Relaxed surfaces of GdHg10CuSe4S8 (P1)

Miller indices refer to the conventional cell with roughly a = 7.3 Å, b = 12.7 Å, c = 7.3 Å, alpha = 90.2°, beta = 109.8°, gamma = 90.0°. A slab's termination, or an adsorbate's site, needn't be the most stable one. Unless it was free, the lattice is the bulk crystal's, which may come from another functional.

A (010) slab (1 Cu, 1 Gd, 10 Hg, 8 S and 4 Se atoms, net moment 7 μB), relaxed in r2SCAN with the first 8 atoms held:
24
Lattice="7.2965 0 0 -2.4676 6.9009 0 0 0 26.0443" pbc="T T F"
Hg 3.494 0.103 11.765
S 3.813 2.631 11.862
S -1.245 5.776 11.864
Cu 5.933 3.471 12.036
Hg 2.28 3.301 13.746
Gd 0.076 0.023 13.945
S -0.197 2.68 13.866
Se 2.293 5.998 14
Se -1.309 5.946 7.432
S 3.658 2.56 7.582
Hg 3.357 0.178 8.196
Hg 5.824 3.529 8.397
Hg 2.448 3.354 9.635
Hg 4.825 6.828 9.6
S 2.409 5.944 9.856
Se 0.003 2.504 10.23
Se 3.648 2.493 16.004
Hg -1.066 3.323 16.193
S -1.331 5.982 16.225
Hg 1.156 6.754 16.375
Hg 2.151 3.616 17.734
Hg 6.819 0.261 17.881
S -0.072 2.637 18.409
S 2.279 5.978 18.508

A (010) slab (1 Cu, 1 Gd, 10 Hg, 8 S and 4 Se atoms, net moment 7 μB), relaxed in r2SCAN with the first 8 atoms held:
24
Lattice="7.2965 0 0 -2.4676 6.9009 0 0 0 26.4046" pbc="T T F"
Se 3.52 2.587 12.011
Hg 6.076 3.36 12.079
S -1.287 5.987 12.103
Hg 1.177 6.858 12.236
S -0.074 2.554 14.201
Hg 4.751 6.891 14.213
Hg 2.378 3.381 14.28
S 2.358 5.968 14.264
S 3.857 2.696 7.678
S -1.365 5.731 7.805
Hg 2.886 0.491 7.957
Cu 5.737 3.575 8.511
Hg 2.411 3.474 9.549
S -0.038 2.637 9.876
Se 2.17 6.073 9.884
Gd 4.804 6.868 9.88
S 3.649 2.478 16.321
Se -1.234 5.943 16.309
Hg 6.126 3.255 16.448
Hg 1.299 6.798 16.51
Hg 2.158 3.594 17.963
Hg 6.952 0.145 18.054
S 2.324 5.978 18.662
Se -0.113 2.615 18.774

A (101) slab (3 Cu, 3 Gd, 30 Hg, 24 S and 12 Se atoms, net moment 21 μB), relaxed in r2SCAN with the first 24 atoms held:
72
Lattice="11.9566 0 0 -0.0184 12.7139 0 0 0 26.1389" pbc="T T F"
S 10.29 9.475 11.901
Hg 5.984 11.358 11.917
Hg 5.968 3.252 12.042
Se 10.449 5.302 12.038
Hg 5.962 7.454 12.036
Se 4.577 0.984 12.051
S 10.465 1.075 12.054
Hg 0.057 3.185 12.067
S 4.496 5.322 12.062
Hg 0.023 7.481 12.071
Gd 11.89 11.557 12.179
S 4.345 9.474 12.253
S 7.478 3.235 14.144
Hg 2.887 5.386 14.089
S 7.466 7.429 14.15
Se 7.529 11.61 14.127
Hg 2.936 1.049 14.158
Hg 8.955 1.206 14.187
S 1.535 3.171 14.163
Hg 8.954 5.366 14.238
Se 1.615 7.685 14.161
Hg 9.144 9.374 14.216
Cu 3.099 9.646 14.162
S 1.689 11.476 14.191
Se 10.337 1.362 7.554
Se 4.281 5.188 7.559
S 10.421 5.411 7.656
S 4.81 0.781 7.858
S 9.979 9.421 7.851
Hg 10.802 11.666 7.879
S 4.636 9.551 7.976
Gd 6.382 11.424 7.974
Hg 5.597 3.12 8.34
Hg 5.633 7.163 8.416
Hg 11.549 7.624 8.455
Hg 11.905 3.814 8.571
Se 1.264 11.505 9.694
Hg 8.929 5.43 9.772
Hg 3.148 0.613 9.856
Hg 9.116 1.269 9.851
S 1.552 7.38 9.914
Cu 9.071 9.76 9.931
S 1.667 2.988 9.993
S 7.51 3.273 9.97
Hg 3.035 5.217 9.978
Se 7.607 7.703 9.974
Hg 3.077 9.544 10.054
S 7.772 11.638 10.139
S 4.417 9.417 16.014
S 10.519 5.295 16.25
Se 4.649 5.389 16.152
Se 10.586 0.991 16.254
S 4.539 1.126 16.259
S 10.452 9.49 16.347
Hg 0.051 3.226 16.403
Hg 6.126 3.223 16.423
Hg 0.029 7.414 16.372
Hg 0.123 11.46 16.365
Gd 5.91 11.558 16.388
Hg 6.241 7.603 16.478
Cu 8.68 9.596 17.693
Hg 2.676 5.323 17.813
Hg 2.651 9.361 17.785
Hg 8.465 0.966 17.946
Hg 2.558 1.111 17.911
Hg 8.591 5.386 17.981
S 7.609 11.412 18.379
S 1.495 3.24 18.495
S 7.535 3.175 18.507
S 1.44 7.356 18.519
Se 7.661 7.683 18.62
Se 1.535 11.572 18.611
